Relaxed point defects in In2Sc2Ir4Ba5Sr7O24 (P2)

Each is one defect in a periodic cell, named by the atoms that it adds and removes. Nearby atoms may have rearranged, and its site needn't be the most stable one. Unless it was free, the lattice is the bulk crystal's, which may come from another functional.

Sc in place of one O atom (Ba10In4Ir8O47Sc5Sr14, charge +3), loosely relaxed in r2SCAN:
88
Lattice="-6.4128 0 9.502 7.3206 0 9.4998 -6.8667 9.8677 0.0011" pbc="T T T"
O -1.104 1.457 1.234
O -3.013 5.696 2.007
O -6.565 9.165 2.075
Ir -4.983 5.055 2.333
Ba -2.342 3.266 3.001
O -5.561 6.646 3.539
O -1.272 0.954 4.234
O -4.64 4.146 4.192
Sc -3.175 0.338 4.7
In -6.462 5.051 4.824
Sr -3.177 6.313 4.782
Sr -6.572 8.609 4.778
Sc -3.272 9.837 4.763
O 1.773 0.903 5.242
O -1.685 4.13 5.353
O -7.553 6.615 5.869
O -4.184 8.277 5.888
O -0.793 6.619 5.962
Ba -0.567 1.873 6.582
Ba -4.072 3.187 6.633
O -2.876 0.588 6.793
O 4.068 0.601 6.812
O 0.558 4.452 6.901
O -6.367 4.477 7.025
Ir 2.111 0.001 7.11
Ir -8.318 5.139 7.091
Ir -1.43 5.05 7.189
O -6.709 9.196 7.432
O -3.383 5.744 7.476
Sr -5.557 6.874 7.773
Sr -2.197 8.118 7.801
Sr -8.915 8.171 7.825
Sr 1.072 6.784 7.923
O 1.532 1.559 8.374
O -2.097 3.479 8.45
O -5.397 1.671 8.566
O -11.301 8.838 8.838
O -8.104 6.104 8.943
O -1.097 6.03 8.994
O -4.426 8.975 8.954
Sr -3.066 1.321 9.459
Sr 3.866 1.352 9.504
Ba 0.428 3.674 9.524
Sc -2.997 5.127 9.491
In -6.399 9.843 9.517
In -13.235 9.859 9.463
Ba -6.469 3.779 9.592
Sc -9.837 5.052 9.587
O 2.022 5.968 9.974
O -4.888 6.108 10.05
O -1.51 8.938 10.083
O -8.406 8.95 10.063
O -0.628 1.516 10.628
O 2.981 3.456 10.62
O -3.961 3.606 10.651
Sr -0.257 6.85 11.123
Sr -7.277 6.872 11.187
Sr -10.671 8.098 11.226
Sr -3.821 8.159 11.244
O -2.527 5.838 11.409
O -6.138 9.155 11.614
Ir -4.472 5.184 11.884
Ir -8.109 9.838 11.89
Ir -1.213 9.824 11.932
O -3.201 0.59 12.145
O 3.745 0.72 12.143
O 0.342 4.508 12.209
O -6.44 4.636 12.254
Ba -1.926 3.004 12.382
Ba -5.386 1.897 12.471
Ba 1.459 1.879 12.462
O -8.731 8.268 13.103
O -4.856 6.773 13.422
O -2.275 8.309 13.634
O -4.143 4.175 13.667
Sr -2.102 5.783 13.745
O -0.969 0.888 13.767
Sr -6.527 8.688 14.235
In -6.117 5.074 14.333
O 2.172 0.82 14.698
O -1.036 4 14.826
Sc -3.685 7.539 14.946
Ba -3.563 3.173 15.991
Ba -0.092 1.838 16.115
O -2.94 6.174 16.227
Ir -4.293 9.538 16.399
O -6.275 9.105 16.887
O -1.692 3.57 17.872

Sc in place of one O atom (Ba10In4Ir8O47Sc5Sr14, charge -1), loosely relaxed in r2SCAN:
88
Lattice="-6.4128 0 9.502 7.3206 0 9.4998 -6.8667 9.8677 0.0011" pbc="T T T"
O -1.117 1.563 1.164
O -3.031 5.749 1.985
O -6.57 9.182 2.017
Ir -4.974 5.081 2.317
Ir -8.519 9.864 2.466
Ba -2.334 3.226 3.027
O -5.593 6.692 3.497
O -4.71 4.213 4.189
O -1.233 0.961 4.262
In -6.626 5.194 4.715
Sr -6.634 8.649 4.75
Sc -3.19 9.725 4.736
Sc -3.152 0.016 4.845
Sr -3.142 6.302 4.784
O 1.931 0.886 5.27
O -1.806 4.136 5.436
O -4.238 8.214 5.883
O -7.661 6.716 5.978
Ba -0.488 1.943 6.489
Ba -3.993 3.154 6.484
O -0.919 7.282 6.629
O -2.604 0.614 6.784
O -6.296 4.555 6.795
O 4.284 0.302 6.876
O 0.576 4.488 7.031
Ir -4.693 9.819 7.128
Ir -8.28 5.126 7.158
Ir -1.411 5.129 7.26
O -6.668 9.262 7.366
O -3.424 5.631 7.543
Sr -9.065 8.164 7.716
Sr -5.671 6.821 7.751
O -5.373 1.602 8.222
O -1.995 3.437 8.316
Sr -2.591 7.799 8.309
O 1.615 1.548 8.38
O -11.304 8.925 8.814
O -7.942 6.038 8.992
O -4.583 8.926 8.995
O -1.128 5.929 9.143
Sr -3.041 1.264 9.349
In 0.26 9.774 9.395
In 0.393 0.026 9.468
Sr 3.951 1.345 9.523
Ba -6.392 3.668 9.473
Ba 0.461 3.713 9.548
Sc -2.981 4.934 9.55
Sc -9.828 5.082 9.5
O -4.782 5.986 9.945
O 2.034 5.998 9.98
O -8.428 8.972 10.052
O -1.768 8.823 10.303
O -3.881 3.308 10.556
O 3.012 3.477 10.6
O -0.654 1.546 10.659
Sr -7.229 6.771 11.241
Sr -10.722 8.111 11.158
Sr -0.403 6.855 11.286
Sr -3.834 8.178 11.258
O -2.535 5.627 11.54
O -6.104 9.209 11.523
Ir -4.497 4.989 11.759
Ir -8.064 9.822 11.918
O -6.486 4.39 11.974
O -3.154 0.522 12.232
O 0.372 4.477 12.174
O 3.732 0.638 12.27
Ba -5.376 1.842 12.443
Ba 1.507 1.903 12.443
Ba -1.949 3.128 12.487
O -4.877 6.716 12.73
O -8.629 8.215 13.102
O -1.724 8.302 13.227
O -4.239 4.114 13.637
O -0.83 0.756 13.864
Sr -5.939 8.442 13.87
In -6.26 5.271 14.214
Sr -2.792 6.321 14.186
O 2.234 0.917 14.65
O -1.255 4.263 14.776
O -3.79 8.277 15.281
Ba -0.063 2.203 15.938
Ba -3.639 3.264 15.993
Sc -7.121 9.209 16.249
Ir -4.58 9.801 16.463
O -2.888 5.775 16.984
Sr -5.072 6.802 17.274
O -1.613 3.487 17.847

Sc in place of one O atom (Ba10In4Ir8O47Sc5Sr14, charge -3), loosely relaxed in r2SCAN:
88
Lattice="-6.4128 0 9.502 7.3206 0 9.4998 -6.8667 9.8677 0.0011" pbc="T T T"
O -1.098 1.52 1.204
O -3.007 5.728 1.966
O -6.565 9.16 2.001
Ir -4.953 5.074 2.228
Ba -2.325 3.136 2.944
Ba 1.04 1.799 2.998
O -5.531 6.71 3.411
O -4.394 4.148 4.008
O -1.211 0.862 4.24
In -6.562 5.04 4.633
Sr -3.212 6.263 4.733
Sc -3.119 0.001 4.838
Sr -6.662 8.517 4.756
Sc -3.176 9.689 4.771
O 1.893 0.808 5.271
O -1.668 3.917 5.287
O -4.201 8.182 5.908
O -7.77 6.799 6.089
O -0.738 7.877 6.29
Ba -0.474 1.843 6.512
Ba -3.942 3.184 6.492
Ba 2.811 3.14 6.556
O -2.545 0.577 6.765
O 4.192 0.437 6.882
O 0.646 4.405 6.895
Ir -1.35 4.993 7.053
Ir -4.706 9.784 7.149
Ir -8.325 5.173 7.231
O -6.288 4.6 7.259
O -6.666 9.201 7.447
O -3.361 5.593 7.461
Sr -5.65 6.814 7.786
Sr -9.071 8.188 7.774
Sr -2.438 7.787 8.063
O -5.287 1.699 8.3
O 1.611 1.48 8.418
O -2.104 3.271 8.588
O -11.307 8.972 8.848
O -1.096 5.918 8.954
O -7.96 6.118 9.036
O -4.501 8.882 9.002
Ba 0.438 3.679 9.431
In 0.267 9.813 9.354
Sr -3.056 1.288 9.498
Sr 3.98 1.254 9.501
Sc -2.944 4.9 9.488
Sc -9.859 5.108 9.469
In -6.431 9.857 9.52
Ba -6.408 3.683 9.612
O 1.983 6.049 9.929
O -4.786 5.957 9.994
O -8.427 9.005 10.114
O -1.806 8.738 10.259
O 2.995 3.464 10.524
O -0.574 1.528 10.747
O -3.923 3.376 10.696
Sr -7.278 6.817 11.249
Sr -0.38 6.809 11.198
Sr -10.731 8.11 11.159
Sr -3.814 8.013 11.266
O -2.561 5.621 11.512
O -6.095 9.137 11.528
O 0.357 4.466 11.858
Ir -4.533 5.017 11.855
Ir -1.209 9.782 11.936
Ir -8.034 9.813 11.973
O 3.713 0.544 12.24
O -6.512 4.508 12.191
O -3.107 0.573 12.283
Ba 1.564 1.974 12.417
Ba -1.901 3.205 12.537
O -5.087 6.619 12.994
O -8.707 8.176 13.056
O -1.767 8.234 13.188
O -4.354 4.134 13.72
Sr -5.802 8.644 13.894
O -0.772 0.687 13.986
In -6.255 5.144 14.32
Sr -2.756 6.323 14.314
O 2.321 0.983 14.646
O -1.636 4.234 14.952
O -3.778 8.324 15.336
Ba 0.035 2.515 15.939
Sc -7.084 9.668 16.158
Ir 2.385 0.056 16.509
O -2.962 5.813 16.97
Sr -5.171 6.895 17.228
O -1.604 3.512 17.912

Sc in place of one O atom (Ba10In4Ir8O47Sc5Sr14, charge +2, atomic moments summing to 0.8 μB), loosely relaxed in r2SCAN:
88
Lattice="-6.4128 0 9.502 7.3206 0 9.4998 -6.8667 9.8677 0.0011" pbc="T T T"
O -0.543 1.482 1.336
Sr -4.082 7.809 1.789
O -2.988 5.624 2.015
Ir -4.976 5.001 2.331
O -6.489 8.951 2.343
Ir -8.417 9.842 2.445
Ba -2.373 3.159 2.976
Ba 1.009 2.177 3.338
O -5.542 6.587 3.565
O -4.71 4.099 4.179
O -1.3 0.817 4.343
In -6.629 5.14 4.74
Sr -3.199 6.267 4.767
Sr -6.611 8.581 4.805
Sc -3.214 9.77 4.818
O 1.847 0.863 5.257
O -1.669 4.134 5.295
O -0.861 6.649 5.891
O -4.159 8.233 5.923
O -7.654 6.685 5.99
Ba -4.004 3.201 6.49
Ba -0.582 1.866 6.569
O 4.111 0.557 6.775
O -6.315 4.48 6.828
O 0.567 4.502 6.812
O -2.882 0.69 6.918
Ir -1.407 5.072 7.143
Ir -4.728 9.848 7.116
Ir -4.87 0.065 7.25
Ir -8.285 5.097 7.169
O -6.7 9.202 7.425
O -3.379 5.714 7.464
Sr -2.202 8.015 7.736
Sr -9.041 8.105 7.748
Sr -5.591 6.848 7.751
O 1.527 1.559 8.345
O -2.011 3.508 8.39
O -7.96 6.012 9.009
O -1.098 6.037 8.968
O -4.436 8.969 8.978
O -11.323 8.981 9.111
Sr -2.716 1.424 9.362
Sr 3.736 1.375 9.497
Ba -6.429 3.784 9.484
Ba 0.478 3.766 9.473
Sc -9.832 5.046 9.485
Sc -2.985 5.1 9.465
In -6.405 9.819 9.503
O 2.033 5.978 10.007
O -4.87 6.055 9.976
O -8.37 8.923 9.986
O -1.449 9.022 10.051
O -3.936 3.487 10.528
Sc -5.181 0.251 10.576
O -0.607 1.557 10.595
O 2.958 3.427 10.587
Sr -0.354 6.837 11.196
Sr -7.199 6.851 11.226
Sr -3.759 8.128 11.245
O -2.582 5.778 11.453
O -6.225 9.243 11.65
O -3.461 0.562 11.714
Ir -1.339 0.009 11.799
Ir -4.534 5.123 11.793
O 3.806 0.646 12.168
O 0.367 4.449 12.151
O -6.506 4.549 12.156
Ba 1.504 1.848 12.448
Ba -1.957 3.262 12.395
O -5.128 6.721 12.983
O -8.753 8.295 13.069
O -1.858 8.313 13.087
O -1.079 0.953 13.629
O -4.219 4.302 13.701
In -6.181 5.198 14.242
Sr -2.74 6.367 14.246
Sr -6.184 8.607 14.231
Sc -2.78 9.837 14.32
O 2.189 0.87 14.804
O -1.275 4.274 14.764
O -3.651 8.302 15.421
Ba -0.17 2.059 15.676
Ba -3.545 3.237 16.038
O -6.308 8.96 16.677
O -2.909 5.759 17.002
Sr -5.113 6.865 17.285
O -1.62 3.486 17.896
In 0.129 0.493 18.205

Sc in place of one O atom (Ba10In4Ir8O47Sc5Sr14, charge -2, atomic moments summing to 0.8 μB), loosely relaxed in r2SCAN:
88
Lattice="-6.4128 0 9.502 7.3206 0 9.4998 -6.8667 9.8677 0.0011" pbc="T T T"
O -1.123 1.587 1.204
O -3.049 5.728 1.966
O -6.565 9.19 1.994
Ir -4.993 5.079 2.306
Ba 1.007 1.849 2.987
Ba -2.369 3.187 2.991
O -5.608 6.707 3.476
O -1.249 0.912 4.233
O -4.721 4.229 4.197
In -6.622 5.242 4.705
Sr -6.661 8.643 4.745
Sr -3.106 6.273 4.824
Sc -3.207 9.698 4.76
Sc -10.008 9.861 4.821
O 1.873 0.837 5.269
O -1.729 3.971 5.319
O -4.214 8.192 5.915
O -7.684 6.759 5.971
O -0.855 7.815 6.348
Ba -0.495 1.881 6.529
Ba -3.896 3.123 6.516
O -2.56 0.544 6.743
O -6.277 4.651 6.805
O 4.175 0.478 6.868
O 0.647 4.374 6.968
Ir -1.361 4.971 7.133
Ir -4.72 9.808 7.142
Ir -8.29 5.185 7.163
O -6.676 9.195 7.434
O -3.381 5.565 7.493
Sr -9.098 8.178 7.747
Sr -5.632 6.831 7.782
Sr -2.464 7.757 8.13
O -5.322 1.684 8.253
O 1.603 1.518 8.399
O -2.095 3.188 8.643
O -11.349 8.93 8.827
O -1.091 5.894 9.018
O -7.97 6.074 9.003
O -4.512 8.911 8.991
In 0.248 9.835 9.34
In 0.413 0.001 9.506
Sr -3.097 1.236 9.504
Sr 3.973 1.276 9.496
Ba -6.403 3.707 9.539
Ba 0.423 3.684 9.513
Sc -2.941 4.855 9.487
Sc -9.868 5.092 9.485
O -4.797 5.934 9.942
O 1.997 6.003 9.963
O -8.445 8.991 10.107
O -1.76 8.758 10.25
O 2.983 3.475 10.579
O -3.966 3.313 10.651
O -0.572 1.516 10.759
Sr -0.404 6.837 11.217
Sr -10.746 8.099 11.174
Sr -3.821 8.068 11.212
Sr -7.269 6.784 11.27
O -2.539 5.596 11.488
O -6.111 9.141 11.526
Ir -4.515 4.995 11.79
Ir -1.206 9.822 11.927
Ir -8.049 9.798 11.969
O -6.505 4.442 12.081
O 3.714 0.575 12.219
O 0.359 4.478 12.175
O -3.129 0.562 12.278
Ba 1.535 1.902 12.433
Ba -1.953 3.149 12.468
O -4.936 6.689 12.806
O -8.744 8.178 13.052
O -1.74 8.251 13.174
O -4.262 4.141 13.677
Sr -5.863 8.5 13.905
O -0.783 0.67 13.99
Sr -2.799 6.327 14.217
In -6.261 5.237 14.29
O 2.299 0.967 14.637
O -1.254 4.319 14.767
O -3.787 8.294 15.312
Ba 0.027 2.393 15.973
Ba -3.593 3.197 15.998
Sc -7.139 9.609 16.121
Ir 2.359 0.017 16.479
O -2.919 5.789 16.97
Sr -5.193 6.84 17.202
O -1.599 3.532 17.852

Sc in place of one Ba atom (Ba9In4Ir8O48Sc5Sr14, charge +1), loosely relaxed in r2SCAN:
88
Lattice="-6.4128 0 9.502 7.3206 0 9.4998 -6.8667 9.8677 0.0011" pbc="T T T"
O -0.55 1.542 1.489
O -3.05 5.7 2.025
Ir -5.009 5.031 2.333
O -6.412 9.186 2.304
Ir -8.395 9.848 2.471
Ba -2.295 3.188 2.982
Sc 1.007 1.116 3.109
O -5.636 6.598 3.555
O -1.048 0.857 4.248
O -4.714 4.128 4.181
Sc -3.239 9.807 4.745
In -6.659 5.037 4.763
Sr -3.221 6.293 4.753
Sr -6.669 8.438 4.884
O 1.695 0.81 5.07
O -1.714 4.176 5.323
O -0.81 6.665 5.945
O -4.2 8.256 5.882
O -7.708 6.595 6.013
Ba -0.567 1.902 6.537
Ba -4.024 3.19 6.516
O -2.792 0.599 6.757
O 4.013 0.604 6.768
O 0.549 4.486 6.841
O -6.322 4.441 6.864
Ir -11.62 9.841 7.075
Ir -4.808 9.849 7.064
Ir -8.293 5.02 7.213
Ir -1.42 5.091 7.173
O -6.752 9.159 7.433
O -3.376 5.756 7.484
Sr -5.586 6.811 7.787
Sr -9.047 8.069 7.785
Sr -2.139 8.103 7.754
O -5.353 1.547 8.319
O 1.497 1.548 8.339
O -2.065 3.495 8.4
O -4.436 9.004 8.907
O -7.973 5.992 9.03
O -1.09 6.06 9.001
O -11.328 8.956 8.955
In -6.36 0.006 9.494
Sr 3.821 1.342 9.478
Sr -3.026 1.377 9.501
Ba 0.426 3.731 9.5
Sc -9.846 5.032 9.517
Sc -2.976 5.11 9.499
In -6.474 9.854 9.489
Ba -6.36 3.708 9.577
O 1.999 6 10.004
O -4.85 6.086 10
O -8.458 8.962 10.037
O -1.431 9.06 10.062
O -0.679 1.558 10.625
O 2.963 3.43 10.608
O -3.887 3.528 10.569
Sr -10.649 8.016 11.218
Sr -3.801 8.097 11.244
Sr -7.265 6.834 11.25
Sr -0.367 6.812 11.262
O -2.575 5.78 11.509
O -6.227 9.221 11.595
Ir -4.541 5.106 11.819
Ir -1.312 0.011 11.874
O -6.51 4.543 12.146
O 3.83 0.627 12.19
O -3.393 0.65 12.165
O 0.337 4.432 12.164
Ba 1.481 1.872 12.464
Ba -2.032 3.189 12.485
O -5.144 6.694 13.036
O -8.748 8.284 13.093
O -1.802 8.274 13.117
O -0.962 0.884 13.74
O -4.275 4.174 13.659
In -6.184 5.088 14.233
Sr -2.765 6.296 14.246
Sr -6.201 8.592 14.243
Sc -2.73 9.81 14.26
O 2.253 0.833 14.698
O -1.266 4.141 14.839
O -3.692 8.266 15.362
Ba -0.132 1.862 16.011
Ba -3.588 3.197 15.977
O -6.262 9.188 16.914
O -2.931 5.69 17.013
Sr -5.134 6.826 17.256
O -1.597 3.401 17.946

Sc in place of one Sr atom (Ba10In4Ir8O48Sc5Sr13, charge +1), relaxed in r2SCAN:
88
Lattice="-6.4128 0 9.502 7.3206 0 9.4998 -6.8667 9.8677 0.0011" pbc="T T T"
O -1.068 1.525 1.14
O -2.986 5.735 2.039
O -6.561 9.137 2.091
Ir -4.931 5.105 2.364
Ba -2.397 3.204 3.001
O -5.228 6.682 3.728
O -4.661 4.171 4.19
O -1.327 0.853 4.274
Sc -3.227 6.731 4.727
Sr -6.665 8.595 4.743
In -6.574 5.093 4.785
O 1.786 0.832 5.23
O -1.724 4.117 5.329
O -1.189 6.655 5.76
O -7.64 6.628 5.945
O -4.048 8.187 5.852
Ba -0.579 1.868 6.524
Ba -4.015 3.202 6.502
O -2.801 0.592 6.81
O 4.059 0.608 6.803
O 0.527 4.583 6.812
O -6.319 4.445 6.862
Ir -1.482 5.09 7.141
Ir -11.624 9.834 7.089
Ir -4.742 9.804 7.092
Ir -8.282 5.058 7.178
O -6.708 9.147 7.415
O -3.429 5.719 7.479
Sr -5.6 6.809 7.776
Sr -9.009 8.088 7.76
Sr -2.15 8.093 7.795
O 1.526 1.499 8.312
O -5.345 1.523 8.359
O -2.014 3.486 8.419
O -11.295 8.944 8.934
O -4.427 8.933 8.947
O -7.953 6.019 9.001
O -1.127 6.046 8.98
Sr -2.983 1.34 9.484
Sr 3.895 1.333 9.517
Ba -6.416 3.7 9.499
Ba 0.453 3.753 9.499
Sc -9.83 5.085 9.517
Sc -2.997 5.081 9.491
In -6.413 9.808 9.501
In 0.452 9.823 9.497
O -4.877 6.018 10.006
O 2.031 6.044 10.02
O -8.399 8.939 10.052
O -1.531 8.945 10.061
O -3.893 3.471 10.587
O 2.921 3.495 10.594
O -0.613 1.504 10.69
Sr -7.225 6.81 11.231
Sr -0.423 6.849 11.21
Sr -10.68 8.107 11.191
Sr -3.818 8.087 11.237
O -2.593 5.736 11.505
O -6.117 9.153 11.588
Ir -4.547 5.059 11.827
Ir -8.084 9.81 11.908
Ir -1.203 9.834 11.909
O -6.51 4.447 12.14
O -3.153 0.613 12.194
O 3.707 0.595 12.187
O 0.386 4.584 12.197
Ba -5.401 1.862 12.466
Ba 1.488 1.878 12.481
Ba -1.929 3.212 12.482
O -5.187 6.631 13.055
O -8.784 8.196 13.144
O -1.779 8.251 13.133
O -4.275 4.155 13.684
O -0.88 0.837 13.769
In -6.257 5.092 14.221
Sr -2.753 6.298 14.249
Sc -2.752 9.817 14.249
Sc -2.752 0.018 14.251
Sr -6.169 8.593 14.257
O 2.235 0.855 14.723
O -1.232 4.152 14.821
O -3.729 8.251 15.362
Ba -0.105 1.858 16.039
Ba -3.579 3.21 16.017
O -6.267 9.133 16.906
O -2.913 5.736 17.002
Sr -5.083 6.848 17.292
O -1.619 3.473 17.919

Ir in place of one O atom (Ba10In4Ir9O47Sc4Sr14, charge +1, atomic moments summing to 1.9 μB), loosely relaxed in r2SCAN:
88
Lattice="-6.4128 0 9.502 7.3206 0 9.4998 -6.8667 9.8677 0.0011" pbc="T T T"
O -1.21 1.554 1.214
O -3.061 5.748 1.976
O -6.611 9.143 2.102
Ir -5.017 5.085 2.308
Ba -2.437 3.172 3.003
O -5.624 6.669 3.513
O -4.719 4.213 4.156
O -1.373 0.84 4.285
In -6.661 5.131 4.737
Sr -3.193 6.337 4.723
Sr -6.645 8.593 4.738
Sc -3.191 9.82 4.746
O 1.789 0.851 5.202
O -1.677 4.184 5.305
O -7.709 6.673 5.944
O -4.163 8.259 5.855
O -0.781 6.659 5.951
Ba -3.959 3.308 6.42
Ba -0.541 1.859 6.489
O -2.785 0.568 6.845
O 4.073 0.591 6.794
O -6.35 4.516 6.822
O 0.561 4.456 6.827
Ir -8.338 5.093 7.138
Ir -4.747 9.84 7.074
Ir -4.743 0.106 7.24
Ir -1.392 5.077 7.167
O -6.71 9.181 7.436
O -3.351 5.762 7.46
Sr -5.573 6.844 7.719
Sr -9.007 8.066 7.74
Sr -2.153 8.093 7.756
O 1.535 1.533 8.343
O -1.998 3.466 8.402
Ir -4.984 1.929 8.845
O -11.248 8.803 8.888
O -4.384 8.931 8.92
O -1.119 6.026 8.995
O -8.075 6.086 8.966
Sc -3.017 5.044 9.43
Sr -2.493 1.196 9.52
Sr 3.858 1.344 9.491
Ba 0.48 3.74 9.489
Sc -9.939 5.109 9.472
In -6.296 9.797 9.528
Ba -6.754 3.951 9.611
In 0.387 9.786 9.554
O -4.914 6.011 9.962
O 1.956 6.036 9.983
O -8.272 8.91 10.08
O -1.554 8.931 10.07
O -4.066 3.359 10.402
O 2.957 3.48 10.592
O -0.434 1.535 10.719
Sr -0.416 6.802 11.242
Sr -10.691 8.103 11.226
Sr -3.801 8.051 11.225
Sr -7.271 6.879 11.273
O -2.635 5.638 11.433
O -6.035 9.15 11.63
Ir -4.598 5.005 11.757
Ir -7.989 9.832 11.94
Ir -1.258 9.823 11.935
O -3.089 0.592 12.183
O 3.668 0.567 12.247
O -6.564 4.471 12.183
O 0.338 4.473 12.157
Ba -5.39 1.82 12.396
Ba 1.496 1.888 12.536
Ba -1.96 3.182 12.466
O -5.105 6.595 12.992
O -1.819 8.22 13.128
O -8.622 8.259 13.123
O -4.277 4.112 13.612
O -0.844 0.866 13.792
In -6.171 5.088 14.24
Sr -2.79 6.3 14.251
Sr -6.165 8.591 14.269
Sc -2.771 9.794 14.28
O -1.274 4.18 14.786
O 2.27 0.948 14.879
O -3.775 8.288 15.397
Ba -0.146 1.924 16.042
Ba -3.584 3.165 15.969
O -2.974 5.734 16.933
O -6.222 9.198 16.905
Sr -5.138 6.827 17.235
O -1.709 3.5 17.859

Ir in place of one O atom (Ba10In4Ir9O47Sc4Sr14, charge +3), loosely relaxed in r2SCAN:
88
Lattice="-6.4128 0 9.502 7.3206 0 9.4998 -6.8667 9.8677 0.0011" pbc="T T T"
O -1.05 1.583 1.115
O -3.049 5.743 2.008
O -6.51 9.232 1.989
Ir -1.581 0.017 2.34
Ir -4.988 5.065 2.337
Ba -2.36 3.249 2.978
O -5.597 6.646 3.535
O -1.266 0.932 4.203
O -4.659 4.154 4.179
Sc -3.1 0.044 4.586
Sc 3.529 0.011 4.741
In -6.53 5.058 4.8
Sr -3.244 6.306 4.768
Sr -6.611 8.591 4.758
O 1.728 0.902 5.266
O -1.708 4.123 5.359
O -4.195 8.285 5.895
O -7.582 6.619 5.991
O -0.888 6.597 5.959
Ba -0.596 1.833 6.559
Ba -4.01 3.185 6.562
O -2.836 0.414 6.72
O 4.053 0.589 6.798
O 0.515 4.417 6.895
O -6.277 4.463 6.911
Ir -4.762 9.857 7.119
Ir -1.455 5.036 7.205
Ir -8.241 5.054 7.209
O -6.702 9.181 7.449
O -3.382 5.741 7.522
Sr -5.558 6.849 7.794
Sr -8.951 8.037 7.788
Sr -2.187 8.095 7.81
Sr 1.185 6.694 7.878
O 1.525 1.544 8.366
O -5.282 1.584 8.385
O -2.089 3.462 8.474
O -11.283 8.856 8.735
O -7.933 6.014 9.014
O -1.106 6.018 9.01
O -4.414 8.972 8.953
In -6.364 0.032 9.413
Sr -3.005 1.344 9.521
Sr 3.899 1.374 9.5
Ba 0.44 3.685 9.537
Ba -6.39 3.76 9.54
Sc -9.841 5.065 9.517
Sc -2.965 5.118 9.527
In -6.41 9.836 9.526
O 1.99 6.008 10.041
O -1.462 8.99 10.019
O -4.827 6.108 10.09
O -8.437 8.97 10.051
O 2.958 3.474 10.614
O -0.62 1.536 10.661
O -3.95 3.594 10.717
Sr -7.297 6.866 11.204
Sr -0.318 6.869 11.203
Sr -10.689 8.097 11.211
Sr -3.779 8.174 11.241
O -2.526 5.771 11.516
O -6.177 9.157 11.616
Ir -1.28 0.002 11.881
Ir -4.483 5.187 11.904
O -3.216 0.651 12.127
O 3.775 0.654 12.119
O 0.377 4.463 12.198
O -6.46 4.657 12.248
Ba 1.49 1.839 12.493
Ba -5.394 1.921 12.491
Ba -1.912 3.147 12.473
O -8.845 8.299 13.067
O -1.63 8.3 13.072
O -4.853 6.733 13.251
O -1.015 0.94 13.748
O -4.197 4.2 13.699
Sr -2.271 6.097 14.044
Sr -6.776 8.704 14.296
In -6.159 5.063 14.351
O 2.312 0.967 14.811
Ir -4.256 7.855 14.789
O -1.134 4.088 14.873
Ba -3.55 3.21 16.039
Ba -0.115 1.89 16.076
Ir -4.28 9.593 16.395
O -6.267 9.17 16.859
O -2.877 5.723 17.034
O -1.574 3.477 17.926

Ir in place of one O atom (Ba10In4Ir9O47Sc4Sr14, charge -1), relaxed in r2SCAN:
88
Lattice="-6.4128 0 9.502 7.3206 0 9.4998 -6.8667 9.8677 0.0011" pbc="T T T"
O -1.269 1.603 1.253
O -3.061 5.741 1.996
O -6.595 9.159 2.09
Ir -5.018 5.079 2.322
Ba -2.45 3.164 3.049
O -5.631 6.668 3.522
O -4.728 4.209 4.182
O -1.371 0.843 4.279
In -6.664 5.12 4.745
Sr -6.664 8.604 4.725
Sr -3.199 6.316 4.756
Sc -3.187 9.813 4.757
O 1.789 0.845 5.202
O -1.684 4.173 5.334
O -7.711 6.67 5.943
O -4.168 8.252 5.867
O -0.801 6.654 5.965
Ba -0.546 1.856 6.479
Ba -3.999 3.216 6.499
O -2.754 0.565 6.819
O 4.069 0.593 6.797
O -6.359 4.525 6.826
O 0.562 4.461 6.853
Ir -8.345 5.091 7.142
Ir -4.752 9.837 7.081
Ir -4.745 0.035 7.179
Ir -1.401 5.072 7.19
O -6.714 9.174 7.445
O -3.362 5.752 7.475
Sr -5.587 6.828 7.74
Sr -9.048 8.071 7.719
Sr -2.132 8.101 7.777
O 1.53 1.533 8.349
O -1.992 3.464 8.425
O -11.213 8.798 8.927
O -4.388 8.934 8.931
Ir -4.938 2.046 8.954
O -1.126 6.022 9.017
O -8.091 6.114 8.958
In -6.417 0.033 9.516
Sr -2.542 1.123 9.451
Sr 3.872 1.336 9.506
Ba 0.468 3.739 9.496
Sc -3.033 5.039 9.457
Sc -9.925 5.109 9.477
In -6.31 9.795 9.532
Ba -6.773 3.921 9.663
O -4.919 6.033 9.986
O 1.959 6.019 9.991
O -1.527 8.961 10.05
O -8.263 8.88 10.096
O -3.975 3.425 10.519
O 2.957 3.478 10.605
O -0.463 1.524 10.714
Sr -0.41 6.844 11.23
Sr -10.701 8.11 11.218
Sr -3.792 8.066 11.247
Sr -7.265 6.866 11.289
O -2.632 5.681 11.459
O -6.034 9.152 11.629
Ir -4.593 5.046 11.797
Ir -7.992 9.82 11.949
Ir -1.252 9.827 11.927
O -3.087 0.576 12.208
O 3.665 0.558 12.231
O -6.558 4.479 12.23
O 0.33 4.478 12.158
Ba -5.381 1.83 12.346
Ba 1.494 1.879 12.535
Ba -1.965 3.168 12.456
O -5.145 6.63 13.032
O -8.622 8.248 13.144
O -1.785 8.209 13.125
O -4.266 4.135 13.644
O -0.852 0.869 13.797
Sr -2.777 6.291 14.227
In -6.172 5.099 14.272
Sr -6.136 8.604 14.313
Sc -2.789 9.785 14.302
O 2.254 0.931 14.802
O -1.27 4.162 14.791
O -3.752 8.215 15.317
Ba -3.574 3.156 15.974
Ba -0.085 1.884 16.085
O -2.986 5.721 16.944
O -6.28 9.171 16.916
Sr -5.126 6.88 17.25
O -1.718 3.495 17.86
